Relaxed structures: C2/m Al2O3(100) on I-42d ZnGeP2(101)

4 cells of Al2O3(100) on 2 of ZnGeP2(101), with [001] along [010]; the film is strained by +3.2% and −3.2% in the plane and +0.4% along its normal. The learned potential PET-MAD placed the film on the substrate, for up to three pairs of terminations. DFT then relaxed up to 6 Å on each side of the interface, with the rest of the substrate held and the rest of the film rigid, and the same atoms of each slab alone.

The interface (64 Al, 20 Ge, 96 O, 40 P and 20 Zn atoms), relaxed in r2SCAN+rVV10:
240
Lattice="5.4322 0 0 0 11.9834 0 0 0 61.44" pbc="T T F"
P 1.011 7.605 6.867
Zn 2.644 6.194 7.315
Zn 2.305 9.184 8.025
P 1.198 11.241 8.197
P 4.215 4.929 8.269
Ge 0.012 6.86 8.836
Ge 2.424 0.824 9.317
P 1.332 2.78 9.272
P 4.071 8.677 9.474
Ge 5.394 10.492 10.046
Ge 2.743 4.485 10.058
P 4.113 0.335 10.74
P 1.361 6.287 10.673
Zn 0.044 2.201 11.238
Zn 2.695 8.111 11.297
P 4.055 3.945 11.903
P 1.313 9.929 11.885
Zn 0.005 5.746 12.49
Zn 2.692 11.718 12.537
P 1.358 1.569 13.125
P 4.074 7.561 13.125
Ge 2.716 3.365 13.71
Ge 0 9.356 13.71
P 1.381 5.17 14.315
P 4.097 11.162 14.315
Ge 0 0.984 14.92
Ge 2.716 6.976 14.92
P 4.074 2.78 15.505
P 1.358 8.772 15.505
Zn 0 4.596 16.131
Zn 2.716 10.588 16.131
P 1.335 0.41 16.736
P 4.051 6.402 16.736
Zn 2.716 2.216 17.341
Zn 0 8.207 17.341
P 1.358 4.032 17.967
P 4.074 10.024 17.967
Ge 2.716 5.827 18.552
Ge 0 11.819 18.552
P 4.097 1.641 19.157
P 1.381 7.633 19.157
Ge 0 3.447 19.762
Ge 2.716 9.439 19.762
P 4.074 5.242 20.347
P 1.358 11.234 20.347
Zn 2.716 1.067 20.973
Zn 0 7.058 20.973
P 1.335 2.873 21.578
P 4.051 8.864 21.578
Zn 2.716 4.678 22.183
Zn 0 10.67 22.183
P 4.074 0.503 22.809
P 1.358 6.494 22.809
Ge 0 2.298 23.394
Ge 2.716 8.29 23.394
P 4.097 4.104 23.999
P 1.381 10.095 23.999
Ge 0 5.909 24.604
Ge 2.716 11.901 24.604
P 1.358 1.713 25.189
P 4.074 7.705 25.189
Zn 2.714 3.541 25.812
Zn 5.415 9.529 25.781
P 1.331 5.338 26.43
P 4.046 11.323 26.422
Zn 5.402 1.167 27.003
Zn 2.76 7.089 27.083
P 4.068 2.991 27.629
P 1.41 8.955 27.6
Ge 0.005 4.787 28.269
Ge 2.701 10.789 28.255
P 1.373 0.609 28.803
Ge 5.136 8.445 28.996
P 4.037 6.497 29.061
Ge 2.661 2.484 29.417
P 1.503 4.409 30.026
P 3.911 10.014 30.117
Zn 5.108 0.012 30.222
P 3.904 1.719 31.157
Zn 5.431 3.381 31.392
O 5.008 3.643 33.334
O 2.273 0.174 33.533
O 4.711 0.2 33.526
Al 3.414 1.631 33.548
O 2.39 6.297 33.514
O 4.78 6.377 33.486
O 2.35 9.249 33.527
O 4.747 9.275 33.5
O 2.483 3.321 33.551
Al 3.63 4.875 33.715
Al 3.57 7.8 33.73
Al 3.527 10.714 33.731
Al 0.776 0.267 34.432
Al 0.943 3.368 34.419
Al 0.861 6.317 34.385
Al 0.826 9.277 34.404
O 0.808 1.828 35.312
O 3.602 1.784 35.424
O 0.877 4.843 35.397
O 0.834 7.791 35.386
O 0.793 10.757 35.398
O 3.647 4.799 35.528
O 3.566 10.76 35.549
O 3.593 7.786 35.556
Al 3.559 0.307 36.416
Al 3.582 3.268 36.4
Al 3.58 6.287 36.475
Al 3.56 9.278 36.488
Al 0.923 1.807 37.243
O 2.067 3.287 37.246
O 2.043 0.318 37.252
Al 0.954 4.805 37.265
O 2.076 6.293 37.319
Al 0.943 7.787 37.267
O 2.052 9.286 37.321
Al 0.932 10.78 37.262
O 5.02 0.314 37.417
O 5.034 3.279 37.416
O 5.048 6.289 37.444
O 5.033 9.284 37.448
O 0.754 1.802 39.175
O 0.754 4.798 39.175
O 0.754 7.794 39.175
O 0.754 10.79 39.175
Al 4.846 0.294 39.341
O 3.72 1.792 39.338
Al 4.846 3.29 39.341
O 3.72 4.788 39.338
Al 4.846 6.286 39.341
O 3.72 7.783 39.338
Al 4.846 9.282 39.341
O 3.72 10.779 39.338
Al 2.209 1.789 40.19
Al 2.209 4.785 40.19
Al 2.209 7.781 40.19
Al 2.209 10.777 40.19
O 2.164 0.292 41.132
O 2.164 3.288 41.132
O 2.164 6.284 41.132
O 2.164 9.279 41.132
O 4.99 0.304 41.204
O 4.99 3.3 41.204
O 4.99 6.295 41.204
O 4.99 9.291 41.204
Al 4.947 1.802 42.146
Al 4.947 4.798 42.146
Al 4.947 7.794 42.146
Al 4.947 10.79 42.146
Al 2.309 0.299 42.995
O 3.434 1.798 42.994
Al 2.309 3.295 42.995
O 3.434 4.794 42.994
Al 2.309 6.291 42.995
O 3.434 7.79 42.994
Al 2.309 9.287 42.995
O 3.434 10.785 42.994
O 0.969 1.792 43.16
O 0.969 4.788 43.16
O 0.969 7.784 43.16
O 0.969 10.78 43.16
O 2.134 0.304 44.899
O 2.134 3.3 44.899
O 2.134 6.296 44.899
O 2.134 9.292 44.899
O 5.1 0.294 45.062
Al 0.794 1.792 45.065
O 5.1 3.29 45.062
Al 0.794 4.788 45.065
O 5.1 6.286 45.062
Al 0.794 7.784 45.065
O 5.1 9.281 45.062
Al 0.794 10.78 45.065
Al 3.589 0.291 45.913
Al 3.589 3.287 45.913
Al 3.589 6.283 45.913
Al 3.589 9.279 45.913
O 0.937 1.802 46.928
O 3.545 1.79 46.855
O 0.937 4.798 46.928
O 3.545 4.786 46.855
O 0.937 7.793 46.928
O 3.545 7.781 46.855
O 0.937 10.789 46.928
O 3.545 10.777 46.855
Al 0.895 0.304 47.87
Al 0.895 3.3 47.87
Al 0.895 6.296 47.87
Al 0.895 9.292 47.87
O 4.814 0.3 48.717
Al 3.689 1.797 48.718
O 4.814 3.296 48.717
Al 3.689 4.793 48.718
O 4.814 6.292 48.717
Al 3.689 7.789 48.718
O 4.814 9.287 48.717
Al 3.689 10.785 48.718
O 2.349 0.294 48.884
O 2.349 3.29 48.884
O 2.349 6.286 48.884
O 2.349 9.282 48.884
O 3.504 1.798 50.616
O 3.504 4.794 50.616
O 3.504 7.79 50.616
O 3.504 10.785 50.616
Al 2.173 0.297 50.809
O 1.056 1.795 50.757
Al 2.173 3.293 50.809
O 1.056 4.791 50.757
Al 2.173 6.289 50.809
O 1.056 7.786 50.757
Al 2.173 9.284 50.809
O 1.056 10.782 50.757
Al 4.973 1.795 51.587
Al 4.973 4.791 51.587
Al 4.973 7.787 51.587
Al 4.973 10.783 51.587
O 4.94 0.297 52.509
O 4.94 3.293 52.509
O 4.94 6.289 52.509
O 4.94 9.285 52.509
O 2.276 0.294 52.698
O 2.276 3.289 52.698
O 2.276 6.285 52.698
O 2.276 9.281 52.698
Al 2.256 1.792 53.678
Al 2.256 4.788 53.678
Al 2.256 7.783 53.678
Al 2.256 10.779 53.678
Al 4.962 0.296 54.329
Al 4.962 3.292 54.329
Al 4.962 6.287 54.329
Al 4.962 9.283 54.329
O 0.724 1.792 54.548
O 0.724 4.788 54.548
O 0.724 7.784 54.548
O 0.724 10.78 54.548
O 3.779 1.792 54.57
O 3.779 4.788 54.57
O 3.779 7.784 54.57
O 3.779 10.78 54.57

The strained slab of C2/m Al2O3(100) alone (64 Al and 96 O atoms), relaxed in r2SCAN+rVV10:
160
Lattice="5.4322 0 0 0 11.9834 0 0 0 34.56" pbc="T T F"
O 4.768 0.305 6.737
O 4.768 3.301 6.736
O 4.768 6.297 6.737
O 4.768 9.293 6.737
O 2.385 0.306 6.763
O 2.385 3.301 6.763
O 2.385 6.297 6.763
O 2.385 9.293 6.763
Al 3.581 1.803 6.976
Al 3.581 4.799 6.976
Al 3.581 7.795 6.976
Al 3.58 10.791 6.976
Al 0.854 0.305 7.631
Al 0.854 3.301 7.632
Al 0.854 6.297 7.632
Al 0.854 9.293 7.632
O 0.833 1.803 8.608
O 0.833 4.799 8.608
O 0.833 7.795 8.608
O 0.833 10.791 8.608
O 3.601 1.803 8.793
O 3.601 4.799 8.793
O 3.601 7.795 8.793
O 3.601 10.791 8.793
Al 3.569 0.305 9.715
Al 3.569 3.301 9.715
Al 3.569 6.297 9.715
Al 3.569 9.293 9.715
O 2.055 0.305 10.541
Al 0.937 1.803 10.502
O 2.055 3.301 10.541
Al 0.937 4.799 10.502
O 2.055 6.297 10.542
Al 0.937 7.795 10.502
O 2.055 9.293 10.542
Al 0.937 10.791 10.502
O 5.038 0.304 10.685
O 5.038 3.3 10.685
O 5.038 6.296 10.685
O 5.038 9.291 10.685
O 0.759 1.807 12.426
O 0.759 4.803 12.426
O 0.759 7.799 12.426
O 0.759 10.795 12.426
Al 4.851 0.299 12.592
O 3.725 1.797 12.589
Al 4.851 3.295 12.592
O 3.725 4.793 12.589
Al 4.851 6.291 12.592
O 3.725 7.788 12.589
Al 4.851 9.287 12.592
O 3.725 10.784 12.589
Al 2.214 1.794 13.44
Al 2.214 4.79 13.44
Al 2.214 7.786 13.44
Al 2.214 10.782 13.44
O 2.17 0.297 14.382
O 2.17 3.292 14.382
O 2.17 6.288 14.382
O 2.17 9.284 14.382
O 4.995 0.309 14.455
O 4.995 3.305 14.455
O 4.995 6.3 14.455
O 4.995 9.296 14.455
Al 4.953 1.807 15.397
Al 4.953 4.803 15.397
Al 4.953 7.799 15.397
Al 4.953 10.795 15.397
Al 2.314 0.304 16.245
O 3.439 1.803 16.244
Al 2.314 3.3 16.245
O 3.439 4.799 16.244
Al 2.314 6.296 16.245
O 3.439 7.794 16.244
Al 2.314 9.292 16.245
O 3.439 10.79 16.244
O 0.974 1.797 16.411
O 0.974 4.793 16.411
O 0.974 7.789 16.411
O 0.974 10.785 16.411
O 2.139 0.309 18.149
O 2.139 3.305 18.149
O 2.139 6.301 18.149
O 2.139 9.297 18.149
O 5.105 0.299 18.313
Al 0.799 1.797 18.316
O 5.105 3.295 18.313
Al 0.799 4.793 18.316
O 5.105 6.29 18.313
Al 0.799 7.789 18.316
O 5.105 9.286 18.313
Al 0.799 10.785 18.316
Al 3.594 0.296 19.164
Al 3.594 3.292 19.164
Al 3.594 6.288 19.164
Al 3.594 9.284 19.164
O 3.55 1.795 20.106
O 3.55 4.79 20.106
O 3.55 7.786 20.106
O 3.55 10.782 20.106
O 0.943 1.807 20.178
O 0.943 4.803 20.178
O 0.943 7.798 20.178
O 0.943 10.794 20.178
Al 0.9 0.309 21.12
Al 0.9 3.305 21.12
Al 0.9 6.301 21.12
Al 0.9 9.297 21.12
O 4.819 0.305 21.968
Al 3.694 1.802 21.969
O 4.819 3.301 21.968
Al 3.694 4.798 21.969
O 4.819 6.297 21.968
Al 3.694 7.794 21.969
O 4.819 9.292 21.968
Al 3.694 10.79 21.969
O 2.354 0.299 22.135
O 2.354 3.295 22.135
O 2.354 6.291 22.135
O 2.354 9.287 22.135
O 3.509 1.803 23.867
O 3.509 4.798 23.867
O 3.509 7.794 23.867
O 3.509 10.79 23.867
O 1.061 1.8 24.008
O 1.061 4.796 24.008
O 1.061 7.791 24.008
O 1.061 10.787 24.008
Al 2.178 0.302 24.059
Al 2.178 3.298 24.059
Al 2.178 6.294 24.059
Al 2.178 9.289 24.059
Al 4.978 1.8 24.838
Al 4.978 4.796 24.838
Al 4.978 7.792 24.838
Al 4.978 10.787 24.838
O 4.946 0.302 25.76
O 4.946 3.298 25.76
O 4.946 6.294 25.76
O 4.946 9.29 25.76
O 2.281 0.298 25.949
O 2.281 3.294 25.949
O 2.281 6.29 25.949
O 2.281 9.286 25.949
Al 2.261 1.797 26.929
Al 2.261 4.793 26.929
Al 2.261 7.788 26.929
Al 2.261 10.784 26.929
Al 4.968 0.301 27.58
Al 4.968 3.296 27.58
Al 4.968 6.292 27.58
Al 4.968 9.288 27.58
O 0.729 1.797 27.799
O 3.784 1.797 27.821
O 0.729 4.793 27.799
O 3.784 4.793 27.821
O 0.729 7.789 27.799
O 3.784 7.789 27.821
O 0.729 10.785 27.799
O 3.784 10.785 27.821

The interface (64 Al, 20 Ge, 96 O, 40 P and 20 Zn atoms), relaxed in r2SCAN+rVV10:
240
Lattice="5.4322 0 0 0 11.9834 0 0 0 60.48" pbc="T T F"
P 2.007 6.754 6.91
Zn 2.531 9.034 7.637
P 1.406 11.154 7.687
Zn 4.591 2.889 7.797
P 3.673 5.382 7.827
Ge 2.895 1.027 8.325
Ge 0.174 6.795 8.488
P 1.255 2.698 9.037
P 4.349 8.726 9.031
Ge 0.152 10.628 9.607
Ge 2.549 4.549 9.746
P 4.056 0.311 10.268
P 1.301 6.333 10.444
Zn 2.799 8.162 10.838
Zn 5.399 2.097 10.919
P 4.012 3.922 11.479
P 1.373 9.944 11.499
Zn 2.731 11.73 12.109
Zn 5.36 5.715 12.176
P 1.358 1.569 12.74
P 4.074 7.561 12.74
Ge 2.716 3.365 13.325
Ge 0 9.356 13.325
P 1.381 5.17 13.93
P 4.097 11.162 13.93
Ge 0 0.984 14.535
Ge 2.716 6.976 14.535
P 4.074 2.78 15.12
P 1.358 8.772 15.12
Zn 0 4.596 15.746
Zn 2.716 10.588 15.746
P 1.335 0.41 16.351
P 4.051 6.402 16.351
Zn 2.716 2.216 16.956
Zn 0 8.207 16.956
P 1.358 4.032 17.582
P 4.074 10.024 17.582
Ge 2.716 5.827 18.167
Ge 0 11.819 18.167
P 4.097 1.641 18.772
P 1.381 7.633 18.772
Ge 0 3.447 19.377
Ge 2.716 9.439 19.377
P 4.074 5.242 19.962
P 1.358 11.234 19.962
Zn 2.716 1.067 20.588
Zn 0 7.058 20.588
P 1.335 2.873 21.193
P 4.051 8.864 21.193
Zn 2.716 4.678 21.798
Zn 0 10.67 21.798
P 4.074 0.503 22.424
P 1.358 6.494 22.424
Ge 0 2.298 23.009
Ge 2.716 8.29 23.009
P 4.097 4.104 23.614
P 1.381 10.095 23.614
Ge 0 5.909 24.219
Ge 2.716 11.901 24.219
P 1.358 1.713 24.804
P 4.074 7.705 24.804
Zn 2.601 3.597 25.323
Zn 0.019 9.514 25.412
P 4.105 11.314 26.022
P 1.277 5.36 26.121
Zn 0.053 1.111 26.692
Zn 2.767 7.137 26.681
P 3.962 2.948 27.044
P 1.397 8.948 27.203
Ge 5.244 4.687 27.854
Ge 2.891 10.597 27.869
P 1.547 0.404 28.492
P 4.095 6.632 28.607
Ge 2.689 2.383 28.88
Ge 0.32 8.274 29.159
P 0.819 3.718 29.754
P 4.164 9.954 29.767
Zn 5.41 0.021 30.165
Zn 2.374 7.306 30.22
P 4.591 2.253 30.257
O 0.118 0.269 32.301
O 2.769 6.799 32.342
O 3.028 0.719 32.523
O 2.8 3.854 32.535
Al 3.966 2.397 32.578
O 5.187 6.728 32.555
O 5.294 9.593 32.603
O 2.885 9.702 32.599
O 5.214 3.847 32.689
Al 4.14 11.132 32.699
Al 4.035 5.262 32.759
Al 4.067 8.247 32.767
Al 1.468 0.644 33.352
Al 1.303 6.737 33.403
Al 1.322 3.751 33.471
Al 1.371 9.705 33.47
O 1.38 2.171 34.309
O 1.383 5.276 34.402
O 1.389 8.187 34.413
O 1.448 11.2 34.429
O 4.064 2.228 34.455
O 4.112 11.211 34.534
O 3.996 5.276 34.571
O 4.028 8.198 34.582
Al 4.094 0.745 35.421
Al 4.086 3.72 35.414
Al 4.077 6.731 35.534
Al 4.086 9.724 35.476
Al 1.297 2.208 36.245
O 0.176 3.716 36.241
O 0.16 0.739 36.297
Al 1.286 5.23 36.278
Al 1.283 8.213 36.29
O 0.168 9.71 36.312
Al 1.285 11.218 36.277
O 2.634 0.74 36.436
O 2.628 3.706 36.425
O 0.158 6.718 36.351
O 2.605 6.719 36.481
O 2.624 9.712 36.46
O 1.47 2.228 38.192
O 1.47 5.224 38.192
O 1.47 8.22 38.192
O 1.47 11.216 38.192
Al 2.809 0.72 38.358
O 3.936 2.218 38.356
Al 2.809 3.716 38.358
O 3.936 5.214 38.356
Al 2.809 6.712 38.358
O 3.936 8.209 38.356
Al 2.809 9.708 38.358
O 3.936 11.205 38.356
Al 0.015 2.215 39.207
Al 0.015 5.211 39.207
Al 0.015 8.207 39.207
Al 0.015 11.203 39.207
O 0.059 0.718 40.149
O 0.059 3.713 40.149
O 0.059 6.709 40.149
O 0.059 9.705 40.149
O 2.666 0.73 40.221
O 2.666 3.725 40.221
O 2.666 6.721 40.221
O 2.666 9.717 40.221
Al 2.708 2.228 41.163
Al 2.708 5.224 41.163
Al 2.708 8.22 41.163
Al 2.708 11.216 41.163
Al 5.347 0.725 42.012
O 4.221 2.224 42.011
Al 5.347 3.721 42.012
O 4.221 5.22 42.011
Al 5.347 6.717 42.012
O 4.221 8.216 42.011
Al 5.347 9.713 42.012
O 4.221 11.211 42.011
O 1.254 2.218 42.178
O 1.254 5.214 42.178
O 1.254 8.21 42.178
O 1.254 11.206 42.178
O 0.089 0.73 43.916
O 0.089 3.726 43.916
O 0.089 6.722 43.916
O 0.089 9.718 43.916
O 2.556 0.72 44.079
Al 1.429 2.218 44.082
O 2.556 3.716 44.079
Al 1.429 5.214 44.082
O 2.556 6.712 44.079
Al 1.429 8.21 44.082
O 2.556 9.707 44.079
Al 1.429 11.206 44.082
Al 4.067 0.717 44.93
Al 4.067 3.713 44.93
Al 4.067 6.709 44.93
Al 4.067 9.705 44.93
O 1.286 2.228 45.945
O 4.111 2.216 45.872
O 1.286 5.223 45.945
O 4.111 5.211 45.872
O 1.286 8.219 45.945
O 4.111 8.207 45.872
O 1.286 11.215 45.945
O 4.111 11.203 45.872
Al 1.328 0.73 46.887
Al 1.328 3.726 46.887
Al 1.328 6.722 46.887
Al 1.328 9.718 46.887
O 2.841 0.726 47.735
Al 3.966 2.223 47.735
O 2.841 3.722 47.735
Al 3.966 5.219 47.735
O 2.841 6.718 47.735
Al 3.966 8.215 47.735
O 2.841 9.713 47.735
Al 3.966 11.211 47.735
O 5.307 0.72 47.901
O 5.307 3.716 47.901
O 5.307 6.712 47.901
O 5.307 9.708 47.901
O 4.152 2.224 49.633
O 4.152 5.22 49.633
O 4.152 8.215 49.633
O 4.152 11.211 49.633
Al 0.05 0.723 49.826
O 1.167 2.221 49.774
Al 0.05 3.719 49.826
O 1.167 5.217 49.774
Al 0.05 6.715 49.826
O 1.167 8.212 49.774
Al 0.05 9.71 49.826
O 1.167 11.208 49.774
Al 2.682 2.221 50.604
Al 2.682 5.217 50.604
Al 2.682 8.213 50.604
Al 2.682 11.209 50.604
O 2.715 0.723 51.527
O 2.715 3.719 51.527
O 2.715 6.715 51.527
O 2.715 9.711 51.527
O 5.38 0.72 51.715
O 5.38 3.715 51.715
O 5.38 6.711 51.715
O 5.38 9.707 51.715
Al 5.399 2.218 52.695
Al 5.399 5.213 52.695
Al 5.399 8.209 52.695
Al 5.399 11.205 52.695
Al 2.693 0.722 53.346
Al 2.693 3.717 53.346
Al 2.693 6.713 53.346
Al 2.693 9.709 53.346
O 1.5 2.218 53.565
O 3.877 2.218 53.587
O 1.5 5.214 53.565
O 3.877 5.214 53.587
O 1.5 8.21 53.565
O 3.877 8.21 53.587
O 1.5 11.206 53.565
O 3.877 11.206 53.587
